Relaxed point defects in MgCd3S4 (Pmn21)

Each is one defect in a periodic cell, named by the atoms that it adds and removes. Nearby atoms may have rearranged, and its site needn't be the most stable one. Unless it was free, the lattice is the bulk crystal's, which may come from another functional.

One S vacancy (Cd18Mg6S23, charge +2), relaxed in r2SCAN:
47
Lattice="0 7.1438 -6.6987 8.2514 0 -6.6987 -8.2514 -7.1438 -6.6987" pbc="T T T"
S -0.021 -1.187 -17.39
Cd 0.003 1.352 -16.753
Mg 0.01 -1.186 -14.597
S 2.072 -2.349 -14.256
S -4.101 1.229 -14.342
S 4.116 1.234 -14.31
S 0.006 -6.076 -14.151
S -2.03 -2.364 -14.212
S -0.001 1.179 -14.205
S 6.266 4.805 -14.139
Cd -2.052 -4.78 -13.49
Cd -4.14 -1.157 -13.51
Cd -2.072 2.367 -13.367
Cd 2.065 2.372 -13.365
S -2.143 -4.828 -10.924
S 2.159 -4.834 -10.934
S -4.094 -1.098 -10.943
S 4.135 -1.083 -10.859
S 4.099 5.994 -10.854
S 6.132 2.263 -10.825
S -2.178 2.406 -10.827
S 2.131 2.364 -10.83
Mg -4.126 -6.009 -10.074
Cd -6.097 -2.444 -10.135
Cd 6.057 4.646 -10.072
Mg -4.122 1.147 -10.032
Mg 4.105 1.198 -9.995
Cd 2.052 4.801 -9.986
Cd 2.543 -2.661 -9.862
Cd -2.529 -2.65 -9.856
Cd -0.028 1.743 -9.838
S 4.101 1.199 -7.584
S 2.004 -2.351 -7.482
S -2.011 -2.342 -7.47
S -0.008 1.136 -7.453
S 1.956 4.801 -7.435
Cd -6.194 -4.763 -6.807
Mg 0.003 -1.184 -6.726
Cd 4.135 -1.165 -6.686
Cd -4.132 -1.125 -6.7
Cd -2.088 2.391 -6.654
Cd 2.079 2.389 -6.653
Mg -0.011 5.948 -6.532
S 0.017 -1.227 -4.292
S 2.118 2.293 -4.123
Cd -2.033 -2.287 -3.295
Cd 0.003 1.12 -3.309

One S vacancy (Cd18Mg6S23, charge -2), relaxed in r2SCAN:
47
Lattice="0 7.1438 -6.6987 8.2514 0 -6.6987 -8.2514 -7.1438 -6.6987" pbc="T T T"
S 0.003 -1.401 -17.807
Cd -0.029 0.742 -16.009
S 0.106 -6.041 -14.239
S -2.001 -2.415 -14.205
S 2.011 -2.424 -14.229
S -3.835 1.33 -14.237
S 3.761 1.33 -14.205
S 6.214 4.798 -14.24
Mg 0.01 -1.055 -13.738
Cd -4.035 -1.063 -13.409
Cd -1.423 2.458 -13.362
Cd 1.328 2.483 -13.371
Cd -1.933 -4.807 -13.279
S -0.008 -1.108 -11.192
S 4.094 -1.135 -10.905
S 6.119 2.27 -10.88
S 1.938 -4.872 -10.79
S -4.125 -1.105 -10.841
S -2.238 2.301 -10.772
S 2.124 2.33 -10.785
S 4.164 6.035 -10.848
S -1.931 -4.86 -10.748
Cd 1.981 -2.415 -10.17
Cd -6.192 -2.427 -10.094
Cd -2.003 -2.383 -10.141
Cd -0.051 1.198 -10.051
Cd 2.094 4.746 -10.077
Cd 6.214 4.699 -10.071
Mg -3.982 -5.931 -9.987
Mg -4.285 1.22 -9.962
Mg 4.11 1.155 -10.041
S -2.046 -2.216 -7.574
S 1.994 -2.222 -7.6
S 4.194 1.253 -7.589
S -0.067 1.207 -7.472
S 2.095 4.839 -7.521
Cd -4.18 -1.091 -6.795
Mg -0.02 -1.142 -6.758
Cd -2.272 2.359 -6.758
Mg 0.02 5.911 -6.793
Cd 4.107 -1.145 -6.72
Cd 2.08 2.406 -6.723
Cd -6.029 -4.82 -6.615
S -0.004 -1.244 -4.293
S 2.21 2.27 -4.156
Cd -2.115 -2.421 -3.405
Cd 0.03 1.154 -3.391

One S vacancy (Cd18Mg6S23, charge +1, atomic moments summing to 0.4 μB), relaxed in r2SCAN:
47
Lattice="0 7.1438 -6.6987 8.2514 0 -6.6987 -8.2514 -7.1438 -6.6987" pbc="T T T"
S 0.015 -1.2 -17.39
Cd -0.017 1.35 -16.794
Mg 0.009 -1.192 -14.583
S -4.121 1.231 -14.332
S 4.11 1.222 -14.316
S -2.043 -2.371 -14.243
S 2.072 -2.353 -14.249
S -0.008 1.176 -14.23
S 0 -6.073 -14.131
S 6.26 4.803 -14.115
Cd -4.125 -1.143 -13.453
Cd -2.051 -4.772 -13.419
Cd -2.081 2.385 -13.382
Cd 2.065 2.368 -13.36
S -2.139 -4.681 -10.866
S 2.127 -4.721 -10.887
S -4.012 -1.071 -10.898
S 4.074 -1.155 -10.815
S -2.097 2.32 -10.828
S 2.076 2.288 -10.811
S 6.126 2.267 -10.843
S 4.069 6.024 -10.84
Mg -4.11 -5.939 -10.071
Cd -5.994 -2.437 -10.116
Mg -4.139 1.219 -10.057
Cd 6.05 4.667 -10.108
Cd 2.02 -2.362 -9.972
Cd -1.936 -2.268 -10.01
Cd -0.029 1.12 -9.986
Mg 4.103 1.16 -10.03
Cd 2.023 4.729 -9.99
S 4.125 1.203 -7.598
S -2.007 -2.333 -7.468
S 1.978 -2.349 -7.453
S 0 1.095 -7.462
S 1.98 4.803 -7.425
Cd -6.2 -4.76 -6.748
Cd 4.114 -1.169 -6.692
Cd -4.119 -1.135 -6.672
Cd -2.069 2.369 -6.692
Cd 2.07 2.372 -6.691
Mg -0.015 -1.2 -6.645
Mg -0.001 5.935 -6.534
S -0.023 -1.235 -4.21
S 2.108 2.307 -4.144
Cd -2.079 -2.398 -3.283
Cd 0 1.135 -3.293

One S vacancy (Cd18Mg6S23, charge -1, atomic moments summing to 0.5 μB), relaxed in r2SCAN:
47
Lattice="0 7.1438 -6.6987 8.2514 0 -6.6987 -8.2514 -7.1438 -6.6987" pbc="T T T"
S 0.001 -1.24 -17.673
Cd 0.034 0.993 -16.161
S -3.881 1.308 -14.252
S 0.079 -6.023 -14.213
S -1.998 -2.365 -14.203
S 2.024 -2.377 -14.214
S 3.845 1.265 -14.249
S 6.228 4.8 -14.204
Mg 0.02 -1.13 -13.594
Cd -1.486 2.331 -13.464
Cd 1.416 2.306 -13.514
Cd -4.088 -1.09 -13.418
Cd -1.985 -4.793 -13.319
S -0.002 -1.123 -11.119
S -4.115 -1.107 -10.85
S 4.115 -1.125 -10.879
S -2.171 2.325 -10.861
S 2.092 2.333 -10.901
S 6.116 2.312 -10.861
S -1.971 -4.854 -10.767
S 2.005 -4.846 -10.792
S 4.126 6.036 -10.849
Cd -6.187 -2.401 -10.084
Cd -2.02 -2.385 -10.116
Cd 2.015 -2.386 -10.127
Mg 4.085 1.187 -10.071
Cd 2.059 4.732 -10.078
Cd 6.189 4.738 -10.078
Mg -4.034 -5.934 -10.005
Mg -4.197 1.217 -10.011
Cd -0.031 1.215 -10.035
S 1.971 -2.336 -7.558
S 4.154 1.23 -7.606
S -1.996 -2.324 -7.547
S -0.064 1.178 -7.476
S 2.04 4.828 -7.508
Cd -4.109 -1.141 -6.758
Mg -0.008 -1.163 -6.744
Cd 4.082 -1.18 -6.723
Cd -2.24 2.364 -6.733
Cd 2.064 2.396 -6.708
Mg 0.006 5.948 -6.707
Cd -6.068 -4.802 -6.643
S -0.01 -1.219 -4.285
S 2.172 2.308 -4.143
Cd -2.087 -2.413 -3.375
Cd 0.01 1.163 -3.369

One interstitial S atom (Cd18Mg6S25, charge -2), loosely relaxed in r2SCAN:
49
Lattice="0 7.1438 -6.6987 8.2514 0 -6.6987 -8.2514 -7.1438 -6.6987" pbc="T T T"
S -0.067 -1.179 -17.646
Cd -0.041 1.245 -16.809
S -4.148 1.176 -14.357
S 4.196 1.227 -14.393
S 2.007 -2.463 -14.311
S -0.071 1.15 -14.304
S -0.068 -6.046 -14.238
S -1.88 -2.307 -14.205
S 6.365 4.716 -14.101
Cd -2.142 -4.729 -13.484
Cd -3.985 -1.179 -13.374
Cd -2.079 2.361 -13.401
Cd 2.074 2.287 -13.252
Mg 0.212 -1.105 -13.203
S 2.103 -0.024 -11.921
S 4.216 6.101 -10.982
S -2.222 -4.832 -10.928
S 2.123 -4.791 -10.907
S -4.251 -1.118 -10.856
S -1.996 2.152 -10.873
S 5.986 2.305 -10.868
S -0.348 -1.527 -10.795
S 4.521 -1.401 -10.555
S 2.102 2.761 -10.638
Mg 3.863 1.011 -10.29
Cd 2.09 -2.278 -10.188
Cd 0.202 0.968 -10.2
Mg -4.187 -5.951 -10.102
Cd -6.289 -2.432 -10.115
Mg -4.111 1.207 -10.092
Cd 6.138 4.723 -10.054
Cd -2.381 -2.513 -9.862
Cd -1.708 4.494 -9.948
Cd 2.167 5.09 -9.926
S 4.103 1.175 -7.756
S 2.016 -2.44 -7.568
S 0.055 1.048 -7.586
S -2.091 -2.343 -7.356
S 2.069 4.87 -7.385
Cd 4.141 -1.231 -6.888
Mg 0.045 -1.257 -6.764
Cd 2.078 2.366 -6.814
Cd -6.232 -4.811 -6.747
Cd -2 2.275 -6.716
Mg 0.029 5.972 -6.658
Cd -4.208 -1.153 -6.5
S 0.067 -1.16 -4.31
S 2.04 2.299 -4.23
Cd -0.137 1.184 -3.401

One interstitial S atom (Cd18Mg6S25, charge -1, atomic moments summing to 0.7 μB), relaxed in r2SCAN:
49
Lattice="0 7.1438 -6.6987 8.2514 0 -6.6987 -8.2514 -7.1438 -6.6987" pbc="T T T"
S -0.052 -1.235 -17.665
Cd -0.045 1.168 -16.811
S 4.211 1.248 -14.427
S -4.149 1.174 -14.343
S -0.036 1.158 -14.289
S -0.04 -6.042 -14.234
S 2.027 -2.403 -14.242
S -1.866 -2.298 -14.177
S 6.33 4.753 -14.149
Cd -2.104 -4.729 -13.477
Cd -4.014 -1.2 -13.4
Cd -2.079 2.357 -13.43
Cd 2.096 2.36 -13.381
Mg 0.211 -1.071 -13.207
S 2.216 0.133 -11.883
S -2.2 -4.866 -10.923
S 2.105 -4.844 -10.896
S -4.218 -1.163 -10.867
S -2.033 2.145 -10.903
S 5.99 2.303 -10.864
S 4.193 6.057 -10.929
S -0.234 -1.479 -10.798
S 4.392 -1.424 -10.656
S 2.022 2.683 -10.712
Mg 3.911 1.039 -10.237
Mg -4.178 -5.967 -10.084
Cd -6.266 -2.431 -10.073
Cd 2.069 -2.395 -10.097
Cd 0.105 0.996 -10.095
Mg -4.121 1.162 -10.127
Cd -1.822 4.48 -9.981
Cd 6.156 4.711 -10.016
Cd 2.092 5.06 -9.976
Cd -2.301 -2.529 -9.936
S 4.115 1.191 -7.74
S 2.025 -2.371 -7.519
S 0.043 1.072 -7.524
S -2.064 -2.353 -7.417
S 2.058 4.831 -7.446
Cd 4.161 -1.183 -6.811
Cd 2.092 2.361 -6.763
Cd -6.218 -4.792 -6.737
Mg 0.011 -1.24 -6.742
Cd -2.014 2.33 -6.706
Mg 0.033 5.959 -6.688
Cd -4.15 -1.121 -6.602
S -0.021 -1.183 -4.294
S 2.051 2.296 -4.193
Cd -0.125 1.183 -3.391

One interstitial Mg atom (Cd18Mg7S24, charge +1, atomic moments summing to 0.5 μB), relaxed in r2SCAN:
49
Lattice="0 7.1438 -6.6987 8.2514 0 -6.6987 -8.2514 -7.1438 -6.6987" pbc="T T T"
S 0.134 -1.105 -17.804
Cd -0.078 1.246 -16.675
S -1.721 -2.495 -14.321
S 2.06 -2.069 -14.282
S 4.108 1.27 -14.288
S -4.217 1.17 -14.187
S -0.024 1.198 -14.164
S 6.076 4.722 -14.229
Cd -3.767 -1.34 -13.602
Cd -1.97 -4.865 -13.355
Mg 0.03 -1.088 -13.381
Cd -2.112 2.423 -13.38
Cd 2.055 2.424 -13.329
Mg -6.131 0.036 -12.344
S -0.002 -1.202 -10.958
S -4.2 -1.018 -10.996
S 2.127 -4.896 -10.95
S -2.168 -4.756 -10.813
S 4.118 -1.116 -10.832
S -2.07 2.336 -10.837
S 6.193 2.3 -10.83
S 2.166 2.372 -10.788
S 4.18 6.035 -10.811
Cd 6.263 4.738 -10.174
Cd -6.16 -2.447 -10.076
Mg -4.119 -5.965 -9.967
Cd 2.057 -2.377 -10.05
Cd -2.084 -2.331 -10.047
Cd 0.052 1.178 -10.018
Mg 4.158 1.194 -10.024
Mg -4.055 1.255 -9.995
Cd 2.109 4.782 -9.99
S 4.164 1.239 -7.583
S -2.001 -2.311 -7.506
S 1.972 -2.345 -7.511
S 0.054 1.133 -7.471
S -8.076 -6.112 -7.399
S 2.054 4.91 -7.386
Mg -0.197 5.794 -6.862
Cd -6.184 -4.39 -6.845
Mg 0.007 -1.177 -6.672
Cd -4.033 -1.074 -6.661
Cd 4.039 -1.129 -6.671
Cd -2.031 2.323 -6.68
Cd 2.103 2.416 -6.67
S 0.03 -1.234 -4.218
S 2.147 2.309 -4.111
Cd -2.076 -2.391 -3.387
Cd 0.039 1.132 -3.3

S in place of one Mg atom (Cd18Mg5S25, charge +2), loosely relaxed in r2SCAN:
48
Lattice="0 7.1438 -6.6987 8.2514 0 -6.6987 -8.2514 -7.1438 -6.6987" pbc="T T T"
S 0.052 -1.202 -17.645
Cd 0 1.133 -16.686
S -4.115 1.189 -14.345
S 4.137 1.245 -14.286
S 0.031 -6.056 -14.222
S 2.152 -2.452 -14.196
S 6.258 4.8 -14.182
S -0.071 1.198 -14.123
S -1.889 -2.27 -14.029
S -0.119 -1.248 -13.361
Cd 2.097 2.428 -13.401
Cd -2.167 2.45 -13.378
Cd -2.014 -4.929 -13.345
Cd -4.252 -1.09 -13.331
S -0.119 -1.247 -11.326
S 4.155 -1.08 -10.88
S 2.133 2.341 -10.865
S -2.183 2.38 -10.851
S -2.106 -4.855 -10.829
S 2.088 -4.829 -10.832
S -4.156 -1.1 -10.82
S 6.16 2.358 -10.802
S 4.152 5.983 -10.846
Mg -4.152 -5.996 -10.084
Cd 2.258 -2.464 -10.077
Cd -0.032 1.422 -10.05
Cd 2.064 4.767 -10.061
Cd 6.242 4.779 -10.129
Cd -2.252 -2.496 -10.045
Cd -6.197 -2.447 -10.037
Mg -4.142 1.203 -10.007
Mg 4.141 1.216 -10.042
S -1.971 -2.332 -7.557
S 2 -2.32 -7.575
S -0.01 1.109 -7.557
S 4.136 1.233 -7.603
S 2.029 4.775 -7.513
Cd -6.177 -4.842 -6.683
Mg 0.016 -1.181 -6.724
Cd 4.137 -1.169 -6.714
Cd -4.07 -1.128 -6.726
Cd -2.037 2.397 -6.665
Cd 2.046 2.364 -6.708
Mg 0.022 5.929 -6.705
S 0.009 -1.231 -4.294
S 2.121 2.316 -4.17
Cd 0.017 1.135 -3.375
Cd -2.05 -2.343 -3.323

S in place of one Mg atom (Cd18Mg5S25, charge -2), relaxed in r2SCAN:
48
Lattice="0 7.1438 -6.6987 8.2514 0 -6.6987 -8.2514 -7.1438 -6.6987" pbc="T T T"
S 0.012 -1.332 -17.686
Cd 0.044 1.043 -16.887
S 0.351 1.75 -14.493
S -0.028 -6.086 -14.287
S -4.296 1.111 -14.344
S 1.835 -2.271 -14.155
S 6.323 4.806 -14.207
S -1.945 -2.381 -14.145
Cd -2.052 -4.737 -13.476
Cd -4.066 -1.294 -13.466
Cd 2.455 2.437 -13.293
S -0.56 0.48 -13.126
Cd -2.404 2.245 -13.1
S 2.164 -4.885 -10.958
S -2.132 -4.954 -10.913
S -4.126 -1.196 -10.877
S 6.15 2.31 -10.895
S 4.119 -1.127 -10.833
S 2.153 2.334 -10.808
S 4.166 5.961 -10.811
S -2.264 2.425 -10.562
Cd -0.066 1.082 -10.45
Mg -4.143 -6.019 -10.066
Mg 4.146 1.172 -10.062
Cd 1.989 4.794 -10.146
Cd -2.209 -2.615 -9.953
Cd 2.192 -2.545 -9.989
S -0.029 -1.4 -10
Mg -4.181 1.084 -9.977
Cd -6.165 -2.432 -9.929
Cd 6.202 4.679 -9.919
S -3.964 1.052 -7.557
S 0.067 1.158 -7.64
S 4.14 1.207 -7.633
S 2.005 4.775 -7.576
S -2.147 -2.573 -7.369
S 2.26 -2.34 -7.419
Mg 0.004 -1.296 -7.343
Cd -6.283 -4.665 -6.831
Cd -1.926 2.356 -6.764
Cd -4.242 -1.346 -6.687
Cd 2.051 2.365 -6.739
Mg 0.061 5.935 -6.714
Cd 4.285 -1.105 -6.645
S 0.007 -1.235 -4.553
S 2.136 2.316 -4.18
Cd 0.015 1.061 -3.465
Cd -1.986 -2.258 -3.376

S in place of one Mg atom (Cd18Mg5S25, charge +3, atomic moments summing to 0.7 μB), loosely relaxed in r2SCAN:
48
Lattice="0 7.1438 -6.6987 8.2514 0 -6.6987 -8.2514 -7.1438 -6.6987" pbc="T T T"
S 0.007 -1.147 -17.694
Cd -0.002 1.179 -16.732
S 0.016 -6.069 -14.256
S 4.115 1.258 -14.3
S -0.005 1.361 -14.204
S 6.242 4.799 -14.144
S -1.681 -2.316 -13.976
S 1.707 -2.271 -14.022
Cd 2.133 2.49 -13.358
Cd -2.012 -4.984 -13.308
S -0.03 -1.352 -13.309
Cd -4.274 -0.986 -13.289
Cd -2.126 2.481 -13.332
S 0.015 -1.321 -11.199
S 6.151 2.311 -10.852
S -2.125 -4.837 -10.809
S 2.118 -4.828 -10.827
S -4.153 -1.117 -10.778
S 4.159 -1.112 -10.816
S -2.135 2.345 -10.826
S 2.155 2.336 -10.845
S 4.104 6.029 -10.837
Cd 6.184 4.745 -10.435
Cd -6.26 -2.401 -10.198
Cd -2.175 -2.465 -10.06
Cd 0.015 1.33 -10.063
Mg -4.153 -5.966 -10.041
Cd 2.214 -2.462 -10.04
Mg -4.118 1.202 -10.015
Mg 4.142 1.206 -10.02
Cd 2.058 4.747 -10.043
S -4.141 -5.844 -7.598
S 0.02 1.1 -7.553
S 4.138 1.251 -7.589
S -2.046 -2.297 -7.546
S 1.976 -2.292 -7.549
S 2.089 4.785 -7.489
Mg 0.042 5.915 -6.763
Mg -0.019 -1.18 -6.697
Cd 4.111 -1.143 -6.715
Cd -2.019 2.366 -6.723
Cd 2.055 2.367 -6.681
Cd -6.267 -4.873 -6.631
Cd -4.009 -1.004 -6.601
S 0.004 -1.251 -4.272
S 2.111 2.345 -4.121
Cd 0.005 1.124 -3.406
Cd -2.031 -2.383 -3.287

S in place of one Cd atom (Cd17Mg6S25, charge +4), loosely relaxed in r2SCAN:
48
Lattice="0 7.1438 -6.6987 8.2514 0 -6.6987 -8.2514 -7.1438 -6.6987" pbc="T T T"
S -0.065 -0.875 -17.407
S -0.146 1.057 -16.692
S -0.111 1.086 -14.658
S 0.069 -6.012 -14.268
S -4.132 1.172 -14.279
S 4.143 1.194 -14.315
S -2.062 -2.371 -14.161
S 2.072 -2.348 -14.114
S 6.245 4.808 -14.129
Cd -2.024 -4.833 -13.711
Mg -0.008 -1.325 -13.502
Cd -4.187 -1.212 -13.38
Cd 2.306 2.557 -13.36
Cd -2.251 2.512 -13.349
S 0.037 -1.137 -11.092
S -4.089 -1.151 -10.851
S -2.14 2.338 -10.866
S 2.107 2.325 -10.883
S 4.047 5.997 -10.906
S 2.049 -4.839 -10.835
S 4.154 -1.152 -10.813
S 6.169 2.377 -10.834
S -1.753 -5.079 -10.692
Cd 2.044 -2.343 -10.098
Mg 4.137 1.18 -10.071
Mg -4.265 -6.088 -9.986
Cd -1.944 -2.116 -9.979
Mg -4.119 1.152 -10.038
Cd 0.002 1.194 -10.037
Cd 2.001 4.723 -10.025
Cd 5.948 4.711 -9.975
Cd -5.958 -2.476 -9.881
S 1.967 -2.32 -7.572
S 4.098 1.211 -7.61
S -1.981 -2.324 -7.508
S -0.004 1.115 -7.515
S 1.958 4.81 -7.467
Cd 4.095 -1.179 -6.77
Mg -0.024 6.008 -6.793
Cd -6.192 -4.777 -6.684
Mg 0.019 -1.17 -6.665
Cd -2.025 2.383 -6.695
Cd 2.036 2.392 -6.74
Cd -4.063 -1.127 -6.624
S -0.017 -1.217 -4.242
S 2.17 2.394 -4.183
Cd 0.044 1.169 -3.441
Cd -2.046 -2.397 -3.283

S in place of one Cd atom (Cd17Mg6S25, charge +2), relaxed in r2SCAN:
48
Lattice="0 7.1438 -6.6987 8.2514 0 -6.6987 -8.2514 -7.1438 -6.6987" pbc="T T T"
S 2.237 2.302 -17.532
S -0.09 -0.953 -17.398
S -0.106 1.022 -16.706
S -0.104 1.001 -14.66
S -4.136 1.181 -14.322
S 4.178 1.19 -14.326
S 0.013 -5.966 -14.174
S 2.07 -2.345 -14.15
S -2.073 -2.402 -14.143
S 6.254 4.824 -14.141
Mg -0.017 -1.338 -13.501
Cd -2.086 -4.831 -13.373
Cd -4.177 -1.179 -13.382
Cd -2.213 2.486 -13.413
Cd 2.356 2.562 -13.355
S 0.04 -1.216 -11.079
S -4.047 -1.119 -10.852
S 2.122 2.338 -10.876
S -2.023 2.351 -10.909
S 6.136 2.382 -10.858
S 4.038 6.018 -10.884
S -2.2 -4.89 -10.794
S 4.171 -1.127 -10.829
Mg -4.274 -5.995 -10.05
Cd -1.972 -2.388 -10.091
Cd 2.095 -2.413 -10.134
Cd 0.036 1.115 -10.062
Mg -4.005 1.193 -10.065
Mg 4.139 1.187 -10.064
Cd 1.993 4.746 -10.009
Cd -5.958 -2.424 -9.93
Cd 5.942 4.708 -9.944
S -1.964 -2.329 -7.551
S 1.985 -2.319 -7.576
S 4.102 1.227 -7.618
S 0.013 1.106 -7.531
S 1.943 4.83 -7.443
Cd -4.052 -1.156 -6.654
Mg 0.016 -1.18 -6.683
Cd 4.101 -1.152 -6.749
Cd -2.002 2.389 -6.711
Cd 2.039 2.395 -6.726
Mg -0.03 6.042 -6.722
Cd -6.167 -4.773 -6.645
S -0.006 -1.177 -4.249
S 2.054 2.416 -4.166
Cd -2.03 -2.388 -3.314
Cd -0.03 1.188 -3.334

S in place of one Cd atom (Cd17Mg6S25, charge +3, atomic moments summing to 0.7 μB), loosely relaxed in r2SCAN:
48
Lattice="0 7.1438 -6.6987 8.2514 0 -6.6987 -8.2514 -7.1438 -6.6987" pbc="T T T"
S -0.153 -0.92 -17.41
S -0.197 1.06 -16.72
S -0.142 1.065 -14.64
S -4.136 1.169 -14.302
S 4.154 1.196 -14.315
S 0.057 -6.012 -14.22
S -2.078 -2.402 -14.128
S 2.048 -2.313 -14.148
S 6.239 4.805 -14.131
Cd -2.036 -4.853 -13.597
Mg -0.037 -1.301 -13.517
Cd -4.201 -1.204 -13.395
Cd -2.203 2.464 -13.4
Cd 2.285 2.534 -13.379
S 0.037 -1.156 -11.096
S 2.3 -4.718 -10.909
S -4.075 -1.154 -10.861
S -2.083 2.349 -10.895
S 2.115 2.326 -10.889
S 4.027 5.984 -10.888
S 4.179 -1.123 -10.823
S 6.166 2.37 -10.825
S -1.884 -5.08 -10.692
Cd 2.076 -2.298 -10.093
Mg 4.137 1.196 -10.058
Mg -4.238 -6.079 -10.009
Cd -1.943 -2.178 -9.998
Mg -4.025 1.145 -10.036
Cd 0.021 1.178 -10.034
Cd 1.982 4.719 -10.014
Cd -5.993 -2.438 -9.921
Cd 5.943 4.703 -9.949
S 1.961 -2.323 -7.565
S 4.097 1.208 -7.596
S -1.984 -2.337 -7.516
S -0.003 1.108 -7.512
S 1.937 4.805 -7.448
Cd -6.177 -4.747 -6.742
Mg 0.007 -1.176 -6.669
Cd 4.09 -1.183 -6.749
Cd -2.025 2.379 -6.684
Cd 2.031 2.386 -6.722
Mg -0.038 6.005 -6.748
Cd -4.07 -1.139 -6.643
S -0.013 -1.202 -4.246
S 2.156 2.396 -4.165
Cd 0.036 1.17 -3.395
Cd -2.033 -2.391 -3.291

Mg in place of one S atom (Cd18Mg7S23, charge +2), relaxed in r2SCAN:
48
Lattice="0 7.1438 -6.6987 8.2514 0 -6.6987 -8.2514 -7.1438 -6.6987" pbc="T T T"
S 0.054 -0.945 -17.505
Cd 0.634 1.578 -16.804
S -3.803 1.077 -14.445
S 0.076 1.299 -14.284
S 4.099 1.157 -14.154
S -1.861 -2.398 -14.121
S 6.356 4.78 -14.083
S 0.03 -5.885 -14.042
S 1.908 -2.441 -14.037
Cd -2.351 -4.851 -13.575
Mg 0.002 -0.908 -13.49
Cd -4.042 -1.228 -13.355
Cd -1.972 2.465 -13.331
Cd 2.082 2.441 -13.23
Mg 0.12 -3.653 -12.378
S -1.87 -4.695 -11.008
S 0.06 -1.384 -11.044
S -4.158 -1.076 -10.802
S -2.071 2.276 -10.789
S 4.176 5.953 -10.828
S -6.042 -4.813 -10.658
S 4.023 -1.364 -10.699
S 2.133 2.287 -10.72
S 6.116 2.32 -10.713
Mg -3.84 -6.006 -10.215
Cd 2.04 -2.996 -10.049
Cd -6.249 -2.303 -10.033
Cd -2.103 -2.33 -9.994
Mg 4.093 1.02 -10.026
Cd 0.049 1.063 -9.975
Cd 6.29 4.801 -10.027
Cd 2.112 4.721 -9.937
Mg -3.943 1.114 -9.84
Cd -5.941 -4.905 -7.833
S 3.943 1.058 -7.57
S 2.003 -2.39 -7.526
S -2.038 -2.304 -7.462
S -0.027 1.064 -7.421
S 2.044 4.812 -7.37
Cd 4.14 -1.349 -6.677
Mg 0.032 -1.249 -6.636
Cd -2.057 2.357 -6.587
Cd 1.975 2.384 -6.625
Mg 0.061 6.017 -6.55
Cd -4.146 -1.236 -6.518
S 0.035 -1.276 -4.174
Cd -0.041 1.096 -3.338
Cd -2.04 -2.435 -3.242

Mg in place of one S atom (Cd18Mg7S23, charge +4), relaxed in r2SCAN:
48
Lattice="0 7.1438 -6.6987 8.2514 0 -6.6987 -8.2514 -7.1438 -6.6987" pbc="T T T"
S 0.08 -1.212 -17.324
Cd 0.042 1.32 -16.648
Mg 0.196 -1.283 -14.72
S 4.121 1.258 -14.286
S -3.915 1.155 -14.175
S 0.084 -6.069 -14.084
S 6.25 4.752 -14.097
S -1.947 -2.215 -13.995
S -0.099 1.058 -14.015
Cd -4.421 -1.372 -13.778
Cd -1.967 -4.77 -13.397
Cd 2.065 2.329 -13.301
Mg -2.105 0.041 -12.663
S -3.967 -1.053 -11.133
S -2.059 2.115 -10.983
S -2.089 -4.875 -10.832
S 2.169 -4.827 -10.828
S 4.222 -1.172 -10.806
S 2.213 2.23 -10.79
S 6.213 2.253 -10.701
S 4.159 5.935 -10.714
Cd -5.978 -2.512 -10.216
Cd 2.065 4.671 -10.081
Mg -4.052 -6.061 -9.963
Mg -4.121 1.132 -9.991
Cd 6.149 4.628 -9.985
Cd -2.504 -2.65 -9.934
Mg 4.208 1.118 -9.911
Cd 0.068 1.675 -9.755
Cd 2.585 -2.653 -9.74
S -6.011 -2.443 -7.636
S -1.982 -2.052 -7.603
S 4.206 1.191 -7.498
S 1.76 4.635 -7.509
S 2.045 -2.386 -7.367
S -0.01 1.156 -7.377
Cd -1.991 -4.318 -6.773
Cd -6.106 -4.804 -6.692
Mg 0.092 -1.139 -6.683
Cd 4.178 -1.174 -6.574
Cd -4.165 -1.057 -6.618
Cd 2.128 2.272 -6.596
Cd -2.088 2.369 -6.531
Mg -0.057 5.943 -6.507
S 0.035 -1.283 -4.263
S 2.214 2.217 -4.068
Cd -1.962 -2.347 -3.224
Cd 0.08 1.064 -3.247

Mg in place of one S atom (Cd18Mg7S23, charge -2), relaxed in r2SCAN:
48
Lattice="0 7.1438 -6.6987 8.2514 0 -6.6987 -8.2514 -7.1438 -6.6987" pbc="T T T"
S 0.074 -1.314 -17.802
Cd 0.241 0.823 -16.199
S 0.071 -6.037 -14.293
S -1.956 -2.488 -14.313
S 1.943 -2.26 -14.246
S 6.325 4.822 -14.157
S 3.735 1.238 -14.114
Mg -0.135 -0.932 -13.766
Cd -3.76 -0.863 -13.457
Cd -1.964 -4.828 -13.351
Cd 1.041 2.428 -13.437
Cd -1.496 1.087 -12.325
S 0.14 -1.141 -11.122
S 6.151 2.27 -10.991
S 2.088 -4.874 -10.903
S 4.192 -1.188 -10.906
S -4.128 -1.056 -10.88
S 4.204 6.013 -10.904
S 2.172 2.314 -10.809
S -1.993 -4.765 -10.748
Mg -4.094 -5.941 -10.22
Cd -1.982 -2.222 -10.22
Cd 6.274 4.68 -10.178
Cd 2.105 -2.471 -10.098
Cd -6.148 -2.415 -10.092
Mg 4.174 1.148 -10.114
S -2.086 2.242 -10.096
Cd 2.182 4.703 -10.032
Cd 0.26 1.08 -9.757
Mg -4.26 1.18 -9.828
Mg -1.721 -4.848 -8.034
S -4.106 -5.695 -7.82
S -1.972 -2.363 -7.636
S 2.076 -2.305 -7.571
S 4.192 1.229 -7.642
S 2.255 4.931 -7.499
S 0.057 1.093 -7.263
Cd -2.243 2.3 -6.942
Cd -4.099 -1.168 -6.803
Cd 4.16 -1.169 -6.761
Cd 2.148 2.499 -6.778
Mg 0.144 5.938 -6.799
Cd -6.181 -4.673 -6.735
Mg 0.052 -1.297 -6.721
S 0.076 -1.3 -4.264
S 2.144 2.332 -4.234
Cd 0.013 1.136 -3.467
Cd -2.016 -2.378 -3.32
